Relaxed structures: P21/c MoO2(10-1) on P63/mmc RhTe(10-10)

4 cells of MoO2(10-1) on 5 of RhTe(10-10), with [101] along [0001]; the film is strained by +2.9% and +2.2% in the plane and −3.5% along its normal. The learned potential PET-MAD placed the film on the substrate, for up to three pairs of terminations. DFT then relaxed up to 6 Å on each side of the interface, with the rest of the substrate held and the rest of the film rigid, and the same atoms of each slab alone.

The interface (40 Mo, 80 O, 40 Rh and 40 Te atoms), relaxed in r2SCAN+rVV10:
200
Lattice="0 5.6933 0 -20.0288 0 0 0 0 40.32" pbc="T T F"
Te -16.026 1.421 6.596
Te -12.02 1.421 6.596
Te -8.014 1.421 6.596
Te -4.009 1.421 6.596
Te -0.003 1.421 6.596
Rh -18.03 0.047 7.836
Rh -14.025 0.047 7.836
Rh -10.019 0.047 7.836
Rh -6.013 0.047 7.836
Rh -2.007 0.047 7.836
Rh -18.025 2.793 7.833
Rh -14.019 2.793 7.833
Rh -10.013 2.793 7.833
Rh -6.007 2.793 7.833
Rh -2.002 2.793 7.833
Te -16.026 4.268 8.791
Te -12.02 4.268 8.791
Te -8.015 4.268 8.791
Te -4.009 4.268 8.791
Te -0.003 4.268 8.791
Te -18.026 1.423 10.058
Te -14.021 1.423 10.058
Te -10.015 1.423 10.058
Te -6.009 1.423 10.058
Te -2.003 1.423 10.058
Rh -16.023 2.849 11.143
Rh -12.017 2.849 11.143
Rh -8.011 2.849 11.143
Rh -4.005 2.849 11.143
Rh 0.001 2.849 11.143
Rh -16.024 5.69 11.142
Rh -12.018 5.69 11.142
Rh -8.012 5.69 11.142
Rh -4.006 5.69 11.142
Rh -0.001 5.69 11.142
Te -18.026 4.27 12.319
Te -14.02 4.27 12.319
Te -10.014 4.27 12.319
Te -6.009 4.27 12.319
Te -2.003 4.27 12.319
Te -16.023 1.423 13.476
Te -12.017 1.423 13.476
Te -8.011 1.423 13.476
Te -4.006 1.423 13.476
Te 0 1.423 13.476
Rh -18.048 0.004 14.636
Rh -18.047 2.85 14.637
Rh -14.038 2.847 14.597
Rh -9.981 2.846 14.605
Rh -5.998 2.848 14.636
Rh -14.03 5.691 14.597
Rh -9.982 5.686 14.621
Rh -2.012 0.003 14.657
Rh -2.004 2.85 14.65
Rh -6 5.691 14.652
Te -12.005 4.258 15.645
Te -16.038 4.276 15.69
Te -7.994 4.265 15.755
Te -4.009 4.27 15.781
Te -0.014 4.279 15.779
Te -14.024 1.42 16.909
Te -9.944 1.43 16.935
Te -18.049 1.431 16.987
Te -6.019 1.424 17.011
Te -2.018 1.422 17.022
Rh -12.026 2.85 17.823
Rh -11.99 5.685 17.799
Rh -16.012 2.884 17.868
Rh -16.018 5.666 17.876
Rh -20.023 2.893 17.981
Rh -8.014 2.865 17.974
Rh -4.004 2.871 17.992
Rh -20.026 5.664 17.997
Rh -8 5.664 17.97
Rh -4.019 5.665 17.996
Te -13.914 4.299 18.95
Te -10.132 4.247 19.079
Te -17.93 4.281 19.122
Te -2.038 4.285 19.194
Te -6.082 4.244 19.252
O -9.98 0.812 21.002
O -4.968 0.788 20.975
O -19.872 0.494 21.067
O -14.962 0.494 21.083
O -19.789 3.182 21.116
O -14.915 3.2 21.122
O -9.121 3.307 21.626
O -4.219 3.327 21.561
Mo -10.047 4.938 22.117
Mo -5.108 4.925 22.104
Mo -0.106 4.712 22.315
Mo -15.141 4.724 22.359
Mo -15.078 1.83 22.478
Mo -0.039 1.825 22.46
Mo -9.942 1.889 22.52
Mo -4.974 1.873 22.504
O -6.199 3.346 23.074
O -1.246 3.283 23.136
O -11.173 3.365 23.051
O -16.27 0.413 23.237
O -11.224 0.429 23.249
O -1.264 0.406 23.168
O -16.247 3.291 23.198
O -6.239 0.431 23.261
O -18.723 4.722 23.5
O -13.67 4.723 23.457
O -18.602 1.833 23.623
O -13.569 1.844 23.582
O -8.725 4.796 23.565
O -3.752 4.794 23.557
O -8.563 1.801 23.749
O -3.582 1.807 23.725
Mo -17.622 3.461 24.64
Mo -12.568 3.457 24.584
Mo -7.579 3.48 24.589
Mo -2.615 3.485 24.608
Mo -17.668 0.249 24.74
Mo -12.605 0.248 24.689
Mo -7.614 0.247 24.729
Mo -2.651 0.248 24.731
O -16.667 1.878 25.598
O -11.618 1.886 25.557
O -6.61 1.898 25.563
O -1.627 1.884 25.563
O -11.498 4.649 25.731
O -6.486 4.643 25.744
O -1.503 4.655 25.744
O -16.54 4.664 25.763
O -19.055 3.274 25.877
O -14.022 3.286 25.854
O -9.004 3.291 25.883
O -4.014 3.281 25.891
O -19.162 0.345 26.013
O -9.116 0.343 26.048
O -14.135 0.352 25.986
O -4.117 0.34 26.054
Mo -15.151 1.98 26.899
Mo -10.144 1.98 26.899
Mo -5.137 1.98 26.899
Mo -0.129 1.98 26.899
Mo -15.056 4.479 27.077
Mo -10.049 4.479 27.077
Mo -5.042 4.479 27.077
Mo -0.035 4.479 27.077
O -16.046 0.422 27.966
O -11.039 0.422 27.966
O -6.031 0.422 27.966
O -1.024 0.422 27.966
O -16.141 3.181 28.14
O -11.134 3.181 28.14
O -6.127 3.181 28.14
O -1.12 3.181 28.14
O -18.675 1.825 28.21
O -13.668 1.825 28.21
O -8.661 1.825 28.21
O -3.654 1.825 28.21
O -18.547 4.574 28.376
O -13.54 4.574 28.376
O -8.533 4.574 28.376
O -3.526 4.574 28.376
Mo -17.57 0.508 29.233
Mo -12.562 0.508 29.233
Mo -7.555 0.508 29.233
Mo -2.548 0.508 29.233
Mo -17.622 3.017 29.366
Mo -12.615 3.017 29.366
Mo -7.608 3.017 29.366
Mo -2.601 3.017 29.366
O -16.643 4.67 30.339
O -11.636 4.67 30.339
O -6.628 4.67 30.339
O -1.621 4.67 30.339
O -16.565 1.697 30.487
O -11.558 1.697 30.487
O -6.551 1.697 30.487
O -1.543 1.697 30.487
O -19.017 0.35 30.627
O -14.01 0.35 30.627
O -9.003 0.35 30.627
O -3.995 0.35 30.627
O -19.057 3.148 30.803
O -14.05 3.148 30.803
O -9.042 3.148 30.803
O -4.035 3.148 30.803
Mo -15.197 4.664 31.535
Mo -10.189 4.664 31.535
Mo -5.182 4.664 31.535
Mo -0.175 4.664 31.535
Mo -15.128 1.6 31.691
Mo -10.12 1.6 31.691
Mo -5.113 1.6 31.691
Mo -0.106 1.6 31.691
O -15.71 3.179 32.643
O -10.703 3.179 32.643
O -5.696 3.179 32.643
O -0.689 3.179 32.643
O -15.137 0.22 32.989
O -10.13 0.22 32.989
O -5.123 0.22 32.989
O -0.116 0.22 32.989

The strained slab of P21/c MoO2(10-1) alone (40 Mo and 80 O atoms), relaxed in r2SCAN+rVV10:
120
Lattice="0 5.6933 0 -20.0288 0 0 0 0 25.6" pbc="T T F"
O -15.531 0.567 6.818
O -10.524 0.568 6.819
O -5.516 0.567 6.818
O -0.509 0.568 6.818
O -19.68 3.286 7.237
O -14.672 3.286 7.238
O -9.666 3.286 7.237
O -4.657 3.286 7.238
Mo -15.407 4.84 8.034
Mo -10.4 4.84 8.034
Mo -5.393 4.84 8.034
Mo -0.386 4.84 8.034
Mo -15.334 1.808 8.264
Mo -10.327 1.808 8.265
Mo -5.319 1.808 8.264
Mo -0.312 1.808 8.264
O -16.485 3.322 8.944
O -11.478 3.322 8.944
O -6.471 3.322 8.944
O -1.464 3.322 8.944
O -16.496 0.417 9.179
O -11.489 0.417 9.179
O -6.481 0.417 9.179
O -1.474 0.417 9.179
O -19.009 4.768 9.323
O -14.002 4.768 9.323
O -8.995 4.768 9.323
O -3.988 4.768 9.323
O -18.875 1.793 9.443
O -13.868 1.793 9.443
O -8.861 1.793 9.443
O -3.853 1.792 9.443
Mo -17.927 3.444 10.409
Mo -12.92 3.444 10.409
Mo -7.912 3.444 10.409
Mo -2.905 3.444 10.409
Mo -17.961 0.236 10.541
Mo -12.954 0.236 10.542
Mo -7.947 0.236 10.541
Mo -2.939 0.236 10.542
O -16.981 1.88 11.401
O -11.973 1.88 11.4
O -6.966 1.88 11.401
O -1.959 1.88 11.4
O -16.855 4.618 11.578
O -11.847 4.618 11.578
O -6.84 4.618 11.578
O -1.833 4.618 11.577
O -19.369 3.268 11.671
O -14.361 3.268 11.671
O -9.354 3.268 11.671
O -4.347 3.268 11.671
O -19.477 0.333 11.838
O -14.47 0.333 11.839
O -9.463 0.333 11.838
O -4.455 0.333 11.839
Mo -15.475 1.964 12.708
Mo -10.467 1.964 12.708
Mo -5.46 1.964 12.708
Mo -0.453 1.964 12.708
Mo -15.38 4.463 12.886
Mo -10.373 4.463 12.886
Mo -5.365 4.463 12.886
Mo -0.358 4.463 12.886
O -16.369 0.405 13.775
O -11.362 0.405 13.775
O -6.355 0.405 13.775
O -1.348 0.405 13.775
O -16.465 3.164 13.949
O -11.458 3.164 13.949
O -6.45 3.164 13.949
O -1.443 3.164 13.949
O -18.999 1.809 14.019
O -13.992 1.809 14.019
O -8.985 1.809 14.019
O -3.978 1.809 14.019
O -18.871 4.557 14.185
O -13.864 4.557 14.185
O -8.857 4.557 14.185
O -3.849 4.557 14.185
Mo -17.893 0.491 15.042
Mo -12.886 0.491 15.042
Mo -7.879 0.491 15.042
Mo -2.872 0.491 15.042
Mo -17.946 3 15.175
Mo -12.939 3 15.175
Mo -7.932 3 15.175
Mo -2.925 3 15.175
O -16.966 4.653 16.148
O -11.959 4.653 16.148
O -6.952 4.653 16.148
O -1.945 4.653 16.148
O -16.889 1.681 16.296
O -11.881 1.681 16.296
O -6.874 1.681 16.296
O -1.867 1.681 16.296
O -19.341 0.334 16.436
O -14.333 0.334 16.436
O -9.326 0.334 16.436
O -4.319 0.334 16.436
O -19.38 3.132 16.612
O -14.373 3.132 16.612
O -9.366 3.132 16.612
O -4.359 3.132 16.612
Mo -15.52 4.648 17.344
Mo -10.513 4.648 17.344
Mo -5.506 4.648 17.344
Mo -0.498 4.648 17.344
Mo -15.451 1.583 17.499
Mo -10.444 1.583 17.499
Mo -5.437 1.583 17.499
Mo -0.43 1.583 17.499
O -16.034 3.163 18.452
O -11.027 3.163 18.452
O -6.019 3.163 18.452
O -1.012 3.163 18.452
O -15.461 0.203 18.798
O -10.454 0.203 18.798
O -5.447 0.203 18.798
O -0.439 0.203 18.798
